Relaxed structures from a DFT study of an N vacancy near the interface of pseudomorphic Al0.5Ga0.5N on GaN(0001)

They can include metastable forms and reference structures, such as a clean host or a free molecule. Learned potentials proposed many of the starting structures, and made any amorphous part.

A periodic cell (Al80Ga240N319, net moment 1 μB), relaxed in HSE06:
639
Lattice="12.7344 11.0283 0 -12.7344 11.0283 0 0 0 25.6158" pbc="T T T"
N -0.006 1.823 0.708
N -4.789 4.595 0.676
N -1.609 4.599 0.708
N 1.576 4.587 0.676
N 4.764 4.591 0.735
N -0.002 7.343 0.687
N 3.174 7.344 0.735
N 6.36 7.347 0.682
N -6.374 7.354 0.682
N -3.187 7.353 0.725
N -11.144 10.109 0.725
N -7.966 10.113 0.685
N -4.777 10.11 0.728
N -1.594 10.102 0.686
N 1.588 10.105 0.73
N 4.767 10.103 0.682
N 7.955 10.107 0.724
N 11.134 10.101 0.676
N -9.56 12.871 0.687
N -6.372 12.866 0.73
N -3.188 12.862 0.684
N -0.002 12.864 0.728
N 3.176 12.862 0.682
N 6.362 12.865 0.724
N 9.54 12.862 0.673
N -4.784 15.618 0.683
N -1.594 15.622 0.727
N 1.585 15.621 0.682
N 4.77 15.624 0.725
N -3.186 18.377 0.725
N -0.005 18.377 0.681
N 3.182 18.382 0.726
Ga -3.202 3.67 1.324
Ga -0.02 3.666 1.306
Ga 3.158 3.678 1.348
Ga -4.786 6.431 1.333
Ga -1.592 6.434 1.345
Ga 1.579 6.412 1.348
Ga -9.55 9.193 1.349
Ga -6.378 9.19 1.337
Ga -3.183 9.192 1.35
Ga -0.007 9.178 1.343
Ga 6.357 9.184 1.334
Ga 9.55 9.188 1.345
Ga -11.143 11.949 1.345
Ga -7.973 11.949 1.343
Ga -1.599 11.94 1.337
Ga 1.593 11.946 1.35
Ga 4.765 11.94 1.334
Ga 7.957 11.947 1.344
Ga 11.127 11.937 1.324
Ga -3.193 14.699 1.336
Ga 0.001 14.705 1.349
Ga 3.174 14.699 1.334
Ga 6.364 14.706 1.345
Ga -4.784 17.455 1.335
Ga -1.59 17.462 1.347
Ga 1.584 17.458 1.334
Ga 4.776 17.464 1.348
Ga -0.009 20.214 1.332
Ga 4.776 6.434 1.351
Ga 3.183 9.187 1.351
Ga -4.775 11.95 1.351
Ga -6.37 14.706 1.351
N -0.065 3.641 3.242
N -3.21 3.67 3.283
N 3.143 3.694 3.326
N -4.782 6.435 3.295
N -1.592 6.433 3.301
N 1.586 6.39 3.326
N 4.778 6.434 3.303
N -9.551 9.194 3.304
N -6.376 9.197 3.299
N -3.184 9.191 3.306
N 0 9.169 3.307
N 3.181 9.179 3.305
N 6.362 9.186 3.295
N 9.546 9.185 3.301
N -1.594 11.937 3.3
N 1.591 11.941 3.306
N 4.767 11.941 3.295
N 7.951 11.944 3.299
N 11.122 11.932 3.283
N -11.144 11.951 3.301
N -7.977 11.961 3.307
N -4.779 11.95 3.307
N -6.377 14.707 3.306
N -3.189 14.699 3.297
N -0.001 14.702 3.304
N 3.177 14.701 3.296
N 6.358 14.704 3.301
N -4.779 17.456 3.296
N -1.59 17.46 3.304
N 1.589 17.46 3.296
N 4.774 17.464 3.304
N -0.004 20.218 3.294
Ga -0.02 1.818 3.909
Ga -4.788 4.596 3.931
Ga -1.621 4.59 3.909
Ga 4.762 4.6 3.936
Ga 3.181 7.338 3.936
Ga -6.37 7.358 3.934
Ga -3.186 7.351 3.93
Ga 6.369 7.351 3.936
Ga -11.146 10.112 3.93
Ga -7.965 10.121 3.938
Ga -4.778 10.11 3.933
Ga -1.587 10.099 3.939
Ga 1.59 10.1 3.935
Ga 4.772 10.104 3.935
Ga 7.954 10.106 3.929
Ga 11.136 10.102 3.931
Ga -6.374 12.869 3.935
Ga -3.183 12.862 3.937
Ga -0.002 12.861 3.933
Ga 3.181 12.864 3.935
Ga 6.359 12.864 3.929
Ga 9.541 12.863 3.925
Ga -4.779 15.621 3.936
Ga -1.595 15.621 3.931
Ga 1.59 15.623 3.935
Ga 4.768 15.624 3.93
Ga -3.186 18.376 3.931
Ga 0 18.381 3.934
Ga 3.181 18.383 3.931
Ga 1.493 4.538 3.968
Ga 0.009 7.328 3.955
Ga -9.567 12.887 3.955
N -0.009 1.825 5.868
N -4.78 4.6 5.889
N -1.61 4.597 5.868
N 4.805 4.614 5.889
N 0.067 7.284 5.915
N -6.366 7.364 5.893
N -3.17 7.35 5.89
N 3.215 7.367 5.889
N 6.385 7.36 5.894
N -11.138 10.127 5.89
N -7.967 10.14 5.897
N -4.772 10.11 5.892
N -1.572 10.085 5.897
N 1.596 10.103 5.894
N 4.782 10.115 5.893
N 7.963 10.112 5.889
N 11.143 10.11 5.889
N -6.367 12.872 5.895
N -3.177 12.859 5.895
N 0.001 12.863 5.892
N 3.183 12.867 5.893
N 6.366 12.87 5.889
N 9.546 12.868 5.884
N -9.576 12.96 5.915
N -4.764 15.623 5.894
N -1.587 15.624 5.891
N 1.593 15.626 5.893
N 4.773 15.628 5.89
N -3.177 18.381 5.891
N 0.005 18.387 5.892
N 3.185 18.389 5.891
Ga 0.034 3.698 6.396
Ga -3.189 3.674 6.519
Ga -4.771 6.439 6.522
Ga -1.573 6.425 6.522
Ga 4.797 6.445 6.53
Ga -9.551 9.201 6.525
Ga -6.372 9.206 6.524
Ga -3.179 9.187 6.526
Ga 0.025 9.153 6.53
Ga 3.191 9.196 6.529
Ga 6.374 9.196 6.526
Ga 9.553 9.191 6.524
Ga -4.776 11.947 6.527
Ga -1.584 11.933 6.525
Ga 1.592 11.943 6.527
Ga 7.957 11.949 6.522
Ga 11.136 11.95 6.52
Ga -11.141 11.971 6.522
Ga -7.977 11.989 6.53
Ga 4.777 11.951 6.525
Ga -6.356 14.707 6.53
Ga -3.175 14.7 6.526
Ga 0.002 14.703 6.525
Ga 3.184 14.706 6.525
Ga 6.365 14.708 6.524
Ga -4.765 17.462 6.527
Ga -1.586 17.463 6.524
Ga 1.595 17.466 6.524
Ga 4.777 17.467 6.524
Ga 0.005 20.228 6.522
Ga 3.162 3.818 6.569
Ga 1.703 6.344 6.57
N 0.032 3.697 8.404
N -3.176 3.68 8.475
N 3.199 3.68 8.523
N -4.772 6.437 8.479
N -1.586 6.437 8.48
N 1.602 6.446 8.524
N 4.787 6.44 8.492
N -9.549 9.195 8.485
N -6.366 9.195 8.482
N -3.181 9.191 8.486
N 0.006 9.189 8.485
N 3.191 9.194 8.489
N 6.373 9.195 8.484
N 9.556 9.195 8.484
N -4.774 11.949 8.487
N -1.588 11.946 8.483
N 1.595 11.947 8.487
N -11.137 11.953 8.48
N -7.957 11.954 8.485
N 4.779 11.952 8.483
N 7.962 11.952 8.482
N 11.148 11.956 8.476
N -6.36 14.709 8.49
N -3.177 14.704 8.484
N 0.004 14.704 8.485
N 3.187 14.707 8.483
N 6.371 14.708 8.484
N -4.767 17.464 8.485
N -1.587 17.463 8.485
N 1.595 17.464 8.482
N 4.777 17.465 8.484
N 0.004 20.224 8.48
Ga 0.008 1.858 9.087
Ga -4.768 4.599 9.112
Ga -1.572 4.594 9.087
Ga 1.602 4.602 9.124
Ga 4.79 4.604 9.134
Ga -6.364 7.357 9.113
Ga -3.181 7.351 9.116
Ga 0.003 7.356 9.122
Ga 3.198 7.36 9.134
Ga 6.379 7.359 9.12
Ga -11.142 10.115 9.116
Ga -7.956 10.116 9.114
Ga -4.774 10.11 9.118
Ga -1.586 10.109 9.115
Ga 1.595 10.109 9.122
Ga 4.783 10.115 9.118
Ga 7.963 10.114 9.118
Ga 11.149 10.118 9.112
Ga -9.546 12.869 9.121
Ga -6.365 12.87 9.122
Ga -3.178 12.867 9.116
Ga 0.002 12.866 9.119
Ga 3.187 12.869 9.116
Ga 6.37 12.87 9.118
Ga 9.556 12.872 9.111
Ga -4.766 15.627 9.119
Ga -1.588 15.625 9.119
Ga 1.596 15.627 9.116
Ga 4.777 15.626 9.117
Ga -3.178 18.384 9.119
Ga 0.005 18.386 9.114
Ga 3.185 18.384 9.117
N 0.001 1.848 11.057
N -4.769 4.599 11.069
N -1.584 4.593 11.057
N 1.595 4.598 11.08
N 4.781 4.599 11.091
N -6.363 7.356 11.071
N -3.183 7.351 11.076
N 0.003 7.356 11.079
N 3.189 7.355 11.091
N 6.376 7.358 11.078
N -11.144 10.113 11.076
N -7.954 10.114 11.072
N -4.775 10.109 11.079
N -1.587 10.111 11.073
N 1.592 10.109 11.082
N 4.782 10.114 11.076
N 7.96 10.112 11.079
N 11.149 10.116 11.07
N -9.546 12.868 11.079
N -6.367 12.867 11.082
N -3.178 12.869 11.074
N 0 12.866 11.079
N 3.188 12.87 11.074
N 6.368 12.868 11.078
N 9.556 12.871 11.068
N -4.768 15.627 11.076
N -1.591 15.624 11.079
N 1.597 15.627 11.073
N 4.776 15.625 11.078
N -3.181 18.383 11.079
N 0.005 18.385 11.072
N 3.183 18.383 11.078
Ga -3.178 3.679 11.706
Ga 0.004 3.68 11.705
Ga 3.185 3.677 11.717
Ga -4.775 6.434 11.713
Ga -1.587 6.431 11.7
Ga 1.593 6.435 11.717
Ga 4.785 6.439 11.715
Ga -9.547 9.195 11.704
Ga -6.368 9.191 11.715
Ga -3.179 9.191 11.704
Ga 0 9.191 11.719
Ga 3.189 9.196 11.711
Ga 6.37 9.193 11.719
Ga 9.557 9.196 11.704
Ga -7.959 11.947 11.719
Ga -4.771 11.949 11.706
Ga -1.592 11.947 11.717
Ga 4.776 11.95 11.717
Ga -11.142 11.954 11.7
Ga 1.596 11.95 11.706
Ga 7.964 11.952 11.704
Ga 11.146 11.953 11.706
Ga -6.359 14.707 11.711
Ga -3.182 14.704 11.718
Ga 0.005 14.707 11.706
Ga 3.184 14.706 11.716
Ga 6.373 14.709 11.703
Ga -4.772 17.463 11.719
Ga -1.586 17.465 11.705
Ga 1.592 17.463 11.715
Ga 4.779 17.465 11.704
Ga 0 20.221 11.714
N -3.21 3.662 13.676
N 0.031 3.695 13.659
N 3.156 3.661 13.686
N -4.804 6.417 13.681
N -1.56 6.45 13.656
N 1.564 6.418 13.686
N 4.81 6.454 13.668
N -9.519 9.21 13.659
N -6.396 9.174 13.683
N -3.151 9.209 13.659
N -0.029 9.175 13.686
N 3.216 9.211 13.665
N 6.34 9.175 13.686
N 9.584 9.211 13.659
N -7.987 11.931 13.686
N -1.62 11.931 13.685
N 4.747 11.932 13.685
N 11.116 11.933 13.676
N -11.113 11.968 13.656
N -4.743 11.966 13.661
N 1.624 11.967 13.661
N 7.992 11.968 13.659
N -6.333 14.723 13.665
N -3.211 14.688 13.685
N 0.033 14.723 13.661
N 3.155 14.689 13.684
N 6.4 14.724 13.658
N -4.803 17.446 13.686
N 1.563 17.446 13.683
N -1.559 17.481 13.66
N 4.807 17.481 13.659
N -0.029 20.203 13.682
Ga 0.003 1.841 14.277
Al -4.774 4.596 14.261
Ga -1.588 4.598 14.278
Al 1.592 4.596 14.265
Ga 4.78 4.598 14.281
Al -6.367 7.353 14.264
Ga -3.179 7.354 14.276
Al 0 7.352 14.264
Ga 3.188 7.356 14.281
Al 6.37 7.354 14.269
Ga -11.139 10.114 14.276
Al -7.959 10.11 14.265
Ga -4.771 10.111 14.278
Al -1.592 10.11 14.266
Ga 1.595 10.113 14.281
Al 4.777 10.111 14.267
Ga 7.964 10.114 14.278
Al 11.143 10.112 14.262
Al -9.551 12.867 14.264
Ga -6.363 12.868 14.28
Al -3.183 12.867 14.266
Ga 0.004 12.869 14.279
Al 3.184 12.868 14.266
Ga 6.372 12.87 14.277
Al 9.553 12.869 14.26
Al -4.774 15.624 14.268
Ga -1.587 15.626 14.279
Al 1.592 15.624 14.265
Ga 4.78 15.627 14.277
Ga -3.178 18.384 14.279
Al 0.001 18.382 14.264
Ga 3.187 18.384 14.277
N 0.029 1.856 16.236
N -4.807 4.577 16.159
N -1.563 4.613 16.236
N 1.559 4.577 16.161
N 4.805 4.612 16.239
N -6.399 7.334 16.16
N -0.033 7.334 16.161
N 6.336 7.335 16.165
N -3.154 7.37 16.235
N 3.213 7.37 16.239
N -11.114 10.127 16.235
N -7.991 10.091 16.162
N -4.746 10.127 16.237
N -1.624 10.092 16.162
N 1.621 10.127 16.239
N 4.744 10.092 16.163
N 7.989 10.127 16.236
N 11.111 10.093 16.159
N -9.583 12.848 16.161
N -3.216 12.848 16.163
N 3.151 12.849 16.162
N 9.519 12.849 16.158
N -6.338 12.883 16.239
N 0.029 12.884 16.238
N 6.396 12.884 16.236
N -4.807 15.606 16.164
N -1.562 15.641 16.238
N 1.56 15.606 16.162
N 4.804 15.641 16.236
N -3.154 18.398 16.237
N -0.032 18.363 16.161
N 3.213 18.398 16.236
Ga -3.193 3.672 16.803
Al 0.005 3.68 16.8
Ga 3.175 3.671 16.805
Ga -4.784 6.429 16.803
Al -1.587 6.437 16.8
Ga 1.582 6.429 16.805
Al 4.781 6.437 16.802
Al -9.545 9.194 16.8
Ga -6.376 9.186 16.805
Al -3.178 9.194 16.801
Ga -0.009 9.185 16.805
Al 3.189 9.194 16.802
Ga 6.359 9.186 16.806
Al 9.557 9.195 16.8
Ga -7.968 11.943 16.805
Ga -1.601 11.943 16.806
Ga 4.767 11.943 16.805
Ga 11.133 11.943 16.803
Al -11.137 11.951 16.8
Al -4.77 11.951 16.802
Al 1.597 11.951 16.802
Al 7.965 11.952 16.799
Al -6.361 14.708 16.802
Ga -3.192 14.7 16.807
Al 0.006 14.708 16.801
Ga 3.175 14.7 16.805
Al 6.373 14.709 16.799
Ga -4.783 17.457 16.807
Al -1.586 17.465 16.801
Ga 1.583 17.457 16.805
Al 4.781 17.466 16.8
Ga -0.009 20.215 16.803
N 0.033 3.696 18.695
N -1.559 6.453 18.695
N 4.808 6.453 18.697
N -9.518 9.21 18.695
N -3.151 9.21 18.696
N 3.216 9.21 18.697
N 9.584 9.21 18.694
N -11.109 11.967 18.695
N -4.742 11.967 18.697
N 1.625 11.967 18.697
N 7.992 11.967 18.693
N -6.334 14.724 18.697
N 0.033 14.724 18.696
N 6.4 14.724 18.694
N -1.559 17.481 18.696
N 4.808 17.482 18.695
N -3.217 3.658 18.763
N 3.151 3.658 18.765
N -4.808 6.415 18.763
N 1.559 6.415 18.765
N -6.4 9.172 18.765
N -0.033 9.172 18.765
N 6.334 9.172 18.766
N -7.991 11.929 18.765
N -1.624 11.929 18.766
N 4.742 11.929 18.765
N 11.11 11.929 18.763
N -3.216 14.686 18.766
N 3.151 14.686 18.765
N -4.808 17.443 18.766
N 1.559 17.443 18.764
N -0.032 20.2 18.763
Ga 0.007 1.843 19.332
Al -4.783 4.593 19.331
Ga -1.585 4.6 19.332
Al 1.585 4.592 19.333
Ga 4.782 4.6 19.335
Al -6.374 7.349 19.333
Al -0.007 7.349 19.333
Al 6.36 7.349 19.335
Ga -3.177 7.357 19.333
Ga 3.191 7.357 19.335
Ga -11.135 10.114 19.333
Al -7.966 10.106 19.333
Ga -4.768 10.114 19.335
Al -1.599 10.106 19.334
Ga 1.599 10.114 19.335
Al 4.768 10.106 19.334
Ga 7.966 10.114 19.333
Al 11.136 10.105 19.331
Al -9.557 12.863 19.332
Ga -6.36 12.871 19.335
Al -3.19 12.863 19.335
Ga 0.007 12.871 19.335
Al 3.176 12.863 19.334
Ga 6.374 12.871 19.332
Al 9.543 12.863 19.33
Al -4.782 15.62 19.335
Ga -1.585 15.628 19.335
Al 1.585 15.62 19.333
Ga 4.782 15.629 19.333
Ga -3.176 18.385 19.334
Al -0.007 18.377 19.332
Ga 3.191 18.386 19.334
N -4.815 4.575 21.224
N 1.554 4.574 21.226
N -6.405 7.333 21.226
N -0.037 7.332 21.225
N 6.329 7.33 21.228
N -7.996 10.089 21.227
N -1.629 10.088 21.227
N 4.737 10.088 21.227
N 11.105 10.087 21.223
N -9.588 12.846 21.225
N -3.221 12.845 21.228
N 3.146 12.845 21.227
N 9.512 12.845 21.222
N -4.813 15.601 21.228
N 1.554 15.602 21.226
N -0.037 18.359 21.225
N 0.028 1.854 21.294
N -1.565 4.613 21.294
N 4.803 4.612 21.297
N -3.156 7.37 21.295
N 3.211 7.368 21.297
N -11.114 10.126 21.294
N -4.748 10.127 21.297
N 1.62 10.125 21.297
N 7.986 10.125 21.294
N -6.339 12.883 21.297
N 0.028 12.883 21.297
N 6.394 12.883 21.294
N -1.564 15.64 21.297
N 4.802 15.641 21.295
N -3.156 18.396 21.295
N 3.212 18.398 21.295
Ga -3.199 3.669 21.858
Al 0.002 3.678 21.862
Ga 3.171 3.669 21.863
Ga -4.789 6.428 21.862
Al -1.589 6.437 21.863
Ga 1.579 6.427 21.863
Al 4.777 6.435 21.868
Al -9.548 9.193 21.865
Ga -6.38 9.185 21.865
Al -3.181 9.193 21.866
Ga -0.013 9.183 21.866
Al 3.186 9.191 21.868
Ga 6.354 9.183 21.864
Al 9.553 9.191 21.863
Al -11.139 11.949 21.862
Ga -7.972 11.941 21.865
Ga -1.604 11.94 21.866
Al 1.594 11.949 21.867
Ga 4.762 11.94 21.864
Al 7.96 11.949 21.862
Ga 11.128 11.939 21.858
Al -4.773 11.95 21.867
Al -6.365 14.707 21.868
Ga -3.196 14.697 21.866
Al 0.003 14.706 21.866
Ga 3.171 14.698 21.864
Al 6.368 14.707 21.863
Ga -4.788 17.454 21.864
Al -1.589 17.463 21.865
Ga 1.58 17.455 21.863
Al 4.778 17.464 21.865
Ga -0.012 20.212 21.862
N -3.226 3.654 23.816
N 0.028 3.694 23.757
N 3.144 3.655 23.822
N -4.814 6.414 23.821
N 1.553 6.411 23.822
N -1.56 6.456 23.758
N 4.805 6.45 23.765
N -9.518 9.21 23.761
N -6.405 9.172 23.824
N -3.152 9.211 23.762
N -0.037 9.167 23.825
N 3.214 9.206 23.764
N 6.329 9.168 23.823
N 9.581 9.207 23.758
N -7.998 11.929 23.825
N -1.629 11.925 23.825
N 4.737 11.925 23.823
N 11.101 11.923 23.815
N -11.108 11.965 23.757
N -4.744 11.967 23.763
N 1.623 11.965 23.762
N 7.988 11.965 23.757
N -6.338 14.724 23.765
N -3.221 14.683 23.825
N 0.032 14.723 23.762
N 3.146 14.683 23.823
N 6.396 14.723 23.758
N -4.813 17.439 23.823
N 1.555 17.441 23.823
N -1.56 17.48 23.761
N 4.807 17.481 23.76
N -0.037 20.197 23.82
Ga 0 1.833 24.376
Al -4.786 4.593 24.394
Ga -1.598 4.599 24.376
Al 1.582 4.59 24.393
Ga 4.773 4.595 24.395
Al -0.006 7.347 24.401
Al 6.359 7.347 24.399
Al -6.375 7.351 24.398
Ga -3.183 7.355 24.389
Ga 3.182 7.351 24.395
Ga -11.14 10.111 24.388
Al -7.967 10.109 24.401
Ga -4.774 10.112 24.391
Al -1.598 10.104 24.401
Ga 1.593 10.109 24.393
Al 4.767 10.104 24.399
Ga 7.96 10.11 24.387
Al 11.134 10.103 24.393
Al -9.559 12.865 24.401
Ga -6.367 12.868 24.393
Al -3.19 12.862 24.401
Ga 0.002 12.867 24.391
Al 3.176 12.862 24.398
Ga 6.367 12.868 24.387
Al 9.541 12.862 24.391
Al -4.784 15.619 24.4
Ga -1.59 15.625 24.39
Al 1.585 15.62 24.398
Ga 4.776 15.626 24.388
Ga -3.182 18.381 24.389
Al -0.007 18.377 24.397
Ga 3.186 18.383 24.389
